Relaxed structures: amorphous Zr0.9Ge0.1O2 on GaN

The learned potential PET-MAD made the insulator by melting and quenching. DFT then relaxed each cell, the stacks only partly.

A cell of the glass alone (Ge3O66Zr30), relaxed in r2SCAN:
99
Lattice="10.7777 0.3323 -0.6453 0.3323 10.7498 0.1383 -0.6453 0.1383 11.3815" pbc="T T T"
O 9.529 5.838 -0.309
O 4.688 2.573 -0.052
Zr 0.502 1.178 0.125
O 1.552 6.547 0.1
Zr 1.372 8.745 0.237
O 7.363 9.133 0.315
O 10.888 10.532 0.409
O 2.172 2.308 0.578
O 3.769 5.204 0.675
Zr 3.789 0.816 0.762
Zr 6.709 2.616 0.758
O 8.523 3.736 0.895
Zr 9.005 8.003 0.884
Zr 5.88 5.963 1.173
O 4.85 9.55 1.203
O 8.049 1.11 1.491
O 7.774 6.533 1.49
O 5.602 1.125 1.649
Zr 9.746 5.019 1.834
O 2.554 8.175 1.832
O 0.958 4.413 1.917
Zr 2.365 5.925 2.006
O 10.589 7.091 2.085
Zr 7.015 10.211 2.093
O 0.138 1.638 2.163
Zr 9.78 0.446 2.319
O 5.978 4.087 2.332
O 8.988 9.398 2.375
O 4.548 6.768 2.536
Ge 4.228 8.52 2.523
O 2.864 0.812 2.567
Zr 1.81 2.476 3.022
O 3.193 4.09 3.009
O 6.034 8.81 3.257
O 8.784 5.404 3.627
Ge 4.807 3.897 3.676
O 6.66 0.298 3.938
O 0.014 3.417 4.031
O 2.347 6.467 4.041
O 0.844 9.557 4.025
O 9.417 1.055 4.224
O 3.743 8.971 4.2
O 4.653 2.397 4.465
Zr 0.599 7.572 4.492
O 5.281 5.294 4.736
O 1.893 1.586 4.938
O 7.277 3.079 4.889
Zr 7.424 5.023 4.936
Zr 5.671 9.799 5.029
Zr 7.824 1.243 5.311
O 10.059 8.144 5.302
Zr 2.307 10.323 5.324
Zr 3.822 6.849 5.487
Ge -0.104 3.909 5.655
O 0.584 5.527 5.932
O 2.127 8.101 5.937
O 4.201 10.798 5.974
O 9.227 4.504 6.066
O 5.42 8.034 6.087
O 7.676 6.694 6.16
Zr 3.734 2.15 6.297
O 3.2 4.113 6.279
O 7.276 10.102 6.399
Zr 9.688 6.657 6.507
O 0.675 3.108 7.023
O 5.572 1.919 7.161
O 1.74 10.172 7.305
O 8.421 1.814 7.386
O 3.376 6.529 7.495
Zr 7.139 8.374 7.461
Zr 2.024 4.709 7.761
Zr 10.058 3.198 7.994
Zr 1.955 8.159 8.026
O 2.825 1.807 8.093
O 9.004 7.818 8.097
O 0.721 6.405 8.39
Zr 6.757 1.283 8.509
O 6.619 4.981 8.608
O 9.299 5.098 8.611
O 5.889 7.709 8.819
Zr 2.099 0.244 9.001
O 3.459 9.015 8.987
O 6.68 10.094 8.99
O 3.483 4.621 9.207
Zr 5.067 5.896 9.305
O 0.309 1.265 9.38
O 1.012 3.929 9.467
Zr 10.136 6.784 9.591
O 0.871 8.818 9.626
O 9.289 2.903 9.958
Zr 7.851 4.401 10.134
O 3.903 0.271 10.19
O 6.691 2.42 10.177
Zr 5.189 9.221 10.218
O 9.541 8.457 10.674
Zr 2.54 3.905 10.876
O 5.825 4.836 11.021
O 4.751 7.251 10.965
O 1.818 10.675 11.311

A cell of the glass alone (Ge3O66Zr30), relaxed in r2SCAN:
99
Lattice="10.6811 -0.08 0.0122 -0.08 10.9162 -0.1618 0.0122 -0.1618 11.0597" pbc="T T T"
O 4.147 9.834 0.115
Zr 2.42 3.039 0.171
O 2.986 7.095 0.239
Zr 6.076 8.877 0.216
O 6.583 10.847 0.291
Zr 5.033 5.867 0.387
Zr 9.74 2.485 0.507
Zr 4.888 1.016 0.554
O 1.279 4.804 0.604
O 7.7 7.205 0.572
O 8.844 0.716 0.659
O 0.892 2.213 1.03
Zr 2.728 8.786 1.415
O 0.912 9.375 1.417
O 3.919 2.59 1.545
O 9.332 4.615 1.503
O 5.476 7.537 1.637
Zr 9.729 8.94 1.69
O 6.548 5.067 1.985
O 3.959 5.36 2.077
Zr 7.629 0.735 2.406
O 7.66 9.368 2.434
O 9.013 2.255 2.464
Zr 0.265 5.572 2.538
O 5.267 0.306 2.559
O 1.476 7.09 2.562
Zr 7.208 6.934 2.67
O 9.32 7.122 2.664
O 2.478 0.178 2.819
O 6.512 2.612 2.858
O 9.973 10.635 2.905
Zr 4.786 3.764 3.024
O 3.525 8.395 3.126
Zr 8.092 3.881 3.168
O 1.881 4.609 3.373
Ge 0.885 0.391 3.73
Ge 3.957 0.616 3.673
Zr 3.063 6.548 3.8
O 0.88 2.033 4.341
O 3.876 2.289 4.282
O 10.083 4.694 4.275
O 7.801 0.512 4.391
O 7.457 5.483 4.447
O 6.427 7.834 4.391
O 4.588 5.153 4.554
Zr 7.669 9.453 4.649
O 8.292 2.991 5.046
O 1.14 10.307 4.96
Zr 1.243 3.824 5.116
O 4.18 -0.093 5.257
O 1.891 5.986 5.536
O 9.283 8.877 5.473
O 3.913 7.665 5.589
Zr 5.785 6.291 5.752
O 5.986 2.202 6.007
Zr 8.758 4.501 6.174
O 6.689 10.298 6.218
Zr 7.75 1.37 6.398
Zr 4.226 1.776 6.506
Zr 4.801 9.442 6.519
Zr -0.024 9.941 6.518
O 9.802 0.853 6.725
O 2.636 3.156 6.651
O 10.637 3.778 6.804
O 7.156 5.572 7.082
Zr 2.539 7.082 7.113
O 6.045 7.881 7.089
O 4.191 5.75 7.398
O 0.753 8.184 7.374
O 8.187 3.131 7.556
O 4.336 0.2 7.813
O 3.456 8.761 7.926
O 1.447 0.368 7.963
Zr 0.254 2.089 8.056
O 4.897 3.008 8.244
O 9.498 9.677 8.333
Zr 3.317 4.215 8.378
O 7.34 1.026 8.619
Zr 6.81 6.989 8.709
O 1.904 5.937 8.876
O 8.853 6.659 9.028
Zr 2.714 10.381 9.022
Zr 6.827 3.023 9.188
O 1.698 3.065 9.255
Zr 10.438 8.173 9.303
O 7.07 8.922 9.461
O 9.975 1.359 9.635
Zr 8.293 10.67 9.688
O 1.497 9.089 9.872
O 6.688 5.111 9.953
O 5.287 7.225 10.069
O 8.712 3.571 10.216
O 3.261 1.085 10.411
O 3.752 4.438 10.404
Ge 1.674 6.023 10.64
O 6.102 2.247 10.837
Zr 8.716 5.521 10.758
O 9.376 9.085 10.814
O 0.016 6.697 10.855

A cell of the glass alone (Ge3O66Zr30), relaxed in r2SCAN:
99
Lattice="10.8116 0.213 -0.2143 0.213 10.9573 -0.092 -0.2143 -0.092 10.8013" pbc="T T T"
Zr 10.266 1.805 0.002
Zr 6.195 7.404 0.106
Zr 3.137 2.93 0.222
O 8.066 6.252 0.27
O 8.411 0.745 0.461
O 5.324 0.362 0.688
Zr 3.078 6.584 0.688
O 1.036 2.884 0.784
O 10.551 5.752 0.832
O 4.38 8.454 0.922
O 9.291 3.438 0.991
O 2.586 10.414 1.032
O 9.196 9.14 1.185
O 6.772 2.403 1.711
Ge 0.675 4.276 1.817
O 1.906 7.63 1.777
O 10.559 0.901 1.924
Zr 9.146 7.062 1.894
O 4.124 2.706 1.975
O 2.346 4.889 1.978
O 4.634 6.141 1.972
O 7.076 7.622 2.078
Zr 9.02 10.955 2.373
Zr 5.476 1.146 2.642
Zr 2.822 9.207 2.562
Zr 8.027 3.534 2.783
Zr 4.094 4.456 3.078
O 8.763 5.434 3.113
O 1.827 1.401 3.206
O 6.207 4.691 3.293
O 0.134 3.686 3.394
O 7.08 0.267 3.521
O 9.131 1.965 3.527
O 10.441 7.297 3.489
O 4.215 10.82 3.453
Ge 0.169 1.814 3.635
Zr 5.951 7.115 3.661
O 4.235 8.192 3.881
O 9.481 9.761 3.942
O 1.603 9.392 4.134
O 2.83 3.533 4.39
O 5.053 1.999 4.549
O 6.671 8.877 4.548
Zr 2.981 1.483 4.778
Zr 10.23 5.512 4.759
O 4.48 5.491 4.853
O 7.345 3.41 5.023
Zr 0.274 8.424 5.143
Zr 4.875 9.687 5.105
Ge 6.206 4.795 5.233
O 6.986 6.343 5.332
O 0.545 1.722 5.39
O 1.319 5.574 5.375
Zr 8.189 10.148 5.512
O 9.707 4.101 6.056
O 9.795 7.034 6.102
O 3.401 10.875 6.074
Zr 6.45 2.015 6.243
Zr 2.795 4.45 6.185
O 6.288 10.889 6.243
O 8.422 1.248 6.341
O 10.141 9.916 6.317
O 3.27 2.428 6.744
O 5.481 4.105 6.74
O 4.767 8.571 6.813
Zr 10.158 2.384 6.86
O 1.477 8.271 6.944
O 7.736 8.81 7.026
O 1.311 3.879 7.593
O 3.082 5.915 7.604
O 0.768 0.753 7.816
Zr 8.706 7.105 7.753
Zr 2.836 0.901 7.968
Zr 3.215 7.909 7.973
O 6.36 2.267 8.19
Zr 6.132 9.555 8.156
Zr 0.487 9.735 8.195
O 7.54 5.492 8.43
Zr 5.839 4.317 8.82
Zr 1.288 5.439 8.776
O 10.097 5.853 8.836
O 9.879 8.566 8.75
O 2.522 9.804 8.752
O 4.636 0.183 8.857
O 9.747 2.846 9.069
O 7.426 10.878 9.052
O 4.788 8.538 9.374
O 2.147 7.22 9.648
O 7.283 8.305 9.572
O 10.468 10.893 9.67
O 2.521 1.226 10.021
O 4.638 2.967 9.963
O 5.045 5.854 10.019
O 7.143 3.503 10.128
Zr 8.837 4.662 10.074
Zr 8.791 9.733 10.073
Zr 6.302 1.533 10.174
O 2.307 4.677 10.282
Zr 3.758 10.133 10.494

A cell of the glass alone (Ge3O66Zr30), relaxed in r2SCAN:
99
Lattice="10.472 0.0146 0.1174 0.0146 11.1574 0.482 0.1174 0.482 10.7658" pbc="T T T"
Zr 4.359 5.344 0.634
Zr 8.084 10.984 0.629
Zr 4.763 0.168 0.667
Zr 10.327 2.954 0.712
Zr 6.837 7.901 0.758
Zr 1.433 10.95 0.864
O 3.184 9.48 1.035
O 5.745 3.927 1.218
O 8.326 3.925 1.178
O 6.428 9.842 1.214
O 6.547 1.163 1.296
Zr 9.439 5.987 1.484
O 5.385 6.835 1.539
O 2.947 0.58 1.589
Zr 2.053 7.741 1.726
O 0.38 1.339 1.929
O 8.603 7.976 1.997
O 0.224 4.326 2.123
O 2.85 5.895 2.423
O 1 9.646 2.479
O 8.667 10.705 2.833
Zr 7.135 3.852 2.881
O 0.353 6.958 2.855
Ge 9.585 0.892 3.103
O 8.183 5.605 3.2
O 4.958 10.799 3.219
Zr 6.62 0.566 3.313
O 8.29 2.029 3.311
O 3.112 8.273 3.436
Zr 9.77 8.685 3.561
O 5.572 5.051 3.683
Zr 3.031 10.317 3.693
O 5.787 2.323 3.78
Zr 1.226 4.926 3.818
Zr 4.095 6.491 4.071
O 5.89 7.627 4.337
O 3.143 4.728 4.721
O 0.733 3.43 5.024
O 7.386 4.003 5.043
Zr 7.25 6.123 5.005
O 8.626 7.765 5
O 6.959 10.21 5.084
O 9.942 11.256 5.094
Zr 4.902 3.521 5.211
O 0.625 8.618 5.188
O 3.595 2.06 5.438
O 0.534 5.946 5.426
O 4.193 9.652 5.418
O 2.11 10.848 5.393
Ge 5.782 8.996 5.463
O 3.374 7.178 5.909
O 5.447 5.439 6.168
Ge 9.444 0.384 6.276
O 8.376 1.695 6.475
Zr 2.408 8.931 6.477
Zr 2.409 1.037 6.615
Zr 9.991 7.482 6.574
Zr 0.911 4.362 6.836
O 8.308 5.738 6.751
Zr 7.873 3.584 6.949
O 5.882 2.878 6.998
O 6.01 8.023 6.958
O 0.366 0.364 7.259
O 8.889 10.035 7.433
Zr 4.425 6.355 7.629
O 1.66 2.711 7.661
O 6.178 10.734 7.657
O 0.75 8.66 7.783
O 3.13 10.336 7.824
O 9.677 3.899 7.874
O 2.802 5.001 7.989
O 0.367 6.165 7.993
Zr 5.642 1.173 8.142
O 3.694 1.643 8.102
O 8.687 7.701 8.284
Zr 7.14 9.15 8.338
O 3.102 7.791 8.355
O 7.41 4.328 8.984
Zr 8.893 5.779 8.98
Zr 2.988 3.192 9.231
Zr 10.299 9.921 9.192
O 7.143 1.392 9.463
O 5.013 5.826 9.487
Zr 1.714 6.44 9.639
Zr 3.661 9.406 9.694
O 5.788 8.617 9.766
O 8.288 9.761 10.044
O 1.695 10.161 9.961
O 4.753 11.069 10.059
O 4.837 2.548 10.212
O 1.541 2.319 10.368
O 10.395 5.215 10.382
Zr 6.977 3.263 10.639
O 2.672 4.907 10.614
O 8.168 6.799 10.734
O 3.168 7.55 10.8
O 8.925 2.298 10.884
O 0.624 7.566 10.996
O 10.142 11.139 10.979

A cell of the glass alone (Ge3O66Zr30), relaxed in r2SCAN:
99
Lattice="10.7578 -0.243 -0.04 -0.243 10.7596 0.2633 -0.04 0.2633 11.1054" pbc="T T T"
O 4.949 1.304 0.193
O 3.666 9.343 0.547
Zr 1.369 1.949 0.596
O 4.183 6.694 0.713
O 10.092 2.802 0.835
O 0.694 9.234 0.772
O 1.672 3.923 0.919
Zr 2.25 7.968 1.027
O 6.308 8.81 1.017
Ge 4.112 0.08 1.121
O 9.109 9.468 1.134
O 7.819 1.222 1.244
Zr 3.407 4.872 1.283
O 10.159 6.096 1.263
Zr 6.111 2.737 1.527
O 5.759 4.766 1.634
O 2.547 0.553 1.661
O 7.853 6.76 1.807
Zr 5.791 6.833 2.029
O 0.333 1.096 2.138
O 3.9 2.913 2.134
Zr 7.492 10.084 2.11
O 2.058 6.255 2.153
O 5.345 0.088 2.432
O 7.878 3.304 2.565
Zr 9.528 1.988 2.742
Ge 9.33 6.544 2.758
Zr 0.222 9.886 2.789
O 1.824 8.589 3.108
O 9.126 -0.028 3.285
O 3.884 5.206 3.362
O 4.422 7.939 3.402
O 9.713 8.076 3.474
Ge 4.129 3.518 3.792
O 5.749 2.866 3.888
O 6.893 9.236 3.948
O 9.152 5.411 4.047
O 6.436 6.21 3.961
Zr 2.571 6.77 4.027
O 10.451 2.933 4.126
Zr 7.266 4.305 4.225
Zr 5.008 9.615 4.368
O 1.294 5.533 4.928
O 0.163 10.14 5.054
Zr 8.809 9.281 5.18
O 3.286 3.264 5.272
O 4.463 0.151 5.556
O 8.316 3.383 5.649
Zr 10.303 4.296 5.596
O 3.725 6.281 5.732
O 6.057 4.649 5.934
Zr 5.841 6.694 5.88
O 7.731 7.642 5.941
O 8.326 -0.016 5.982
O 5.079 8.577 6.175
Zr 4.171 1.857 6.576
O 0.802 3.568 6.849
Zr 2.477 5.014 6.807
O 9.881 8.49 6.892
O 2.169 1.04 6.956
O 8.976 5.255 7.121
Zr 0.677 10.213 7.06
O 6.272 2.105 7.155
O 0.881 6.204 7.306
Zr 7.255 4.046 7.478
O 2.349 8.923 7.461
Zr 7.869 0.814 7.684
Zr 8.683 7.122 7.699
Zr 4.273 9.639 7.743
O 10.43 0.511 7.826
O 3.245 3.294 7.887
O 6.617 6.409 7.908
O 4.363 0.796 8.339
O 6.289 10.062 8.33
Zr 1.126 2.243 8.396
O 3.211 6.172 8.411
O 8.474 2.663 8.506
O 5.582 4.259 8.67
Zr 1.378 7.424 8.728
O 0.507 9.309 9.142
O 4.736 8.257 9.219
O 0.537 3.877 9.516
Zr 4.93 6.026 9.486
O 10.122 6.546 9.491
Zr 4.483 2.679 9.585
O 8.35 8.349 9.609
O 8.233 0.283 9.766
O 2.529 2.034 10.03
Zr 6.436 8.997 10.085
O 0.009 1.388 10.338
Zr 9.944 9.996 10.329
Zr 8.571 2.464 10.542
O 8.744 4.706 10.549
O 4.043 4.458 10.578
O 6.672 3.097 10.704
O 1.692 6.786 10.665
O 6.497 6.883 10.652
Zr 0.167 5.153 10.885
Zr 8.507 6.607 10.925

A cell of the glass alone (Ge3O66Zr30), relaxed in r2SCAN:
99
Lattice="11.1321 -0.2867 -0.0435 -0.2867 10.8601 -0.2634 -0.0435 -0.2634 10.8677" pbc="T T T"
O 4.369 9.114 -0.095
O 4.965 0.869 0.101
Zr 2.874 10.534 0.108
Zr 4.276 2.712 0.248
Zr 7.236 3.986 0.217
O 6.853 5.95 0.182
Zr 6.174 10.259 0.257
O 8.459 -0.021 0.397
Zr 5.079 7.204 0.455
Zr 8.551 7.205 0.617
O 6.754 8.397 0.754
O 0.174 0.45 0.996
O 2.952 7.117 1.068
O 10.73 3.836 1.21
O 10.751 6.587 1.192
O 9.665 8.815 1.171
O 2.753 1.77 1.261
Zr 0.754 2.255 1.39
O 5.476 3.715 1.511
Zr 0.493 8.81 1.699
O 2.335 9.934 1.943
Zr 9.638 -0.095 2.207
O 7.948 4.093 2.221
Ge 0.119 5.49 2.218
O 5.091 6.53 2.334
O 5.309 10.306 2.289
O 1.773 4.986 2.56
O 7.894 1.19 2.72
O 7.916 6.787 2.747
O 10.404 1.789 2.847
Zr 3.151 6.463 3.081
O -0.134 10.143 3.127
Zr 6.354 5.111 3.198
O 1.154 7.597 3.267
O 8.16 9.62 3.262
Zr 3.607 10.037 3.476
Zr 8.718 2.8 3.629
O 10.36 5.232 3.687
Zr 6.894 0.004 4.104
O 4.208 4.794 4.058
O 3.771 8.237 4.226
Zr 8.08 7.925 4.408
O 6.981 3.734 4.593
O 4.936 0.689 4.75
O 2.451 0.07 4.86
O 6.544 6.428 4.873
O 10.06 7.99 4.902
Zr 0.34 6.731 5.002
O 2.429 6.348 5.091
Zr 0.291 10.086 5.118
O 6.606 9.331 5.244
O 7.74 1.388 5.326
O 9.689 2.937 5.484
O 0.971 4.551 5.544
Zr 2.997 4.307 5.637
O 10.389 0.255 5.685
O 1.248 8.383 6.22
Zr 3.631 0.874 6.42
Zr 6.538 2.748 6.394
Ge 10.693 3.96 6.427
Zr 3.312 7.709 6.436
O 4.481 3.118 6.587
O 10.184 5.616 6.607
Ge 6.513 6.438 6.638
O 3.854 9.753 6.615
O 2.173 2.432 6.762
O 8.043 7.265 6.825
Zr 9.308 1.306 7.005
O 5.322 7.646 7.107
O 3.401 5.51 7.188
Zr 5.918 9.837 7.164
O 1.571 0.008 7.261
O 5.613 0.93 7.262
O 6.243 4.887 7.382
O 8.184 -0.284 7.568
O 7.979 2.719 7.634
O 10.857 3.049 7.922
O 10.188 8.897 8.022
Zr 9.606 6.894 8.288
Zr 1.091 9.198 8.319
O 2.774 7.991 8.38
Zr 1.293 1.711 8.51
Zr 4.437 4.285 8.504
O 10.377 0.613 8.648
O 0.421 7.176 8.718
O 6.486 9.71 9.129
Zr 8.718 9.996 9.078
O 3.18 2.881 9.342
O 2.208 0.096 9.588
O 8.556 7.98 9.686
O 5.71 3.251 9.765
O 9.285 5.51 9.83
O 4.119 5.832 9.809
Zr 10.469 3.784 10.003
Zr 2.094 6.706 9.981
O 1.146 5.056 10.096
O 0.63 2.429 10.324
O 8.751 2.8 10.42
O 1.355 8.712 10.574
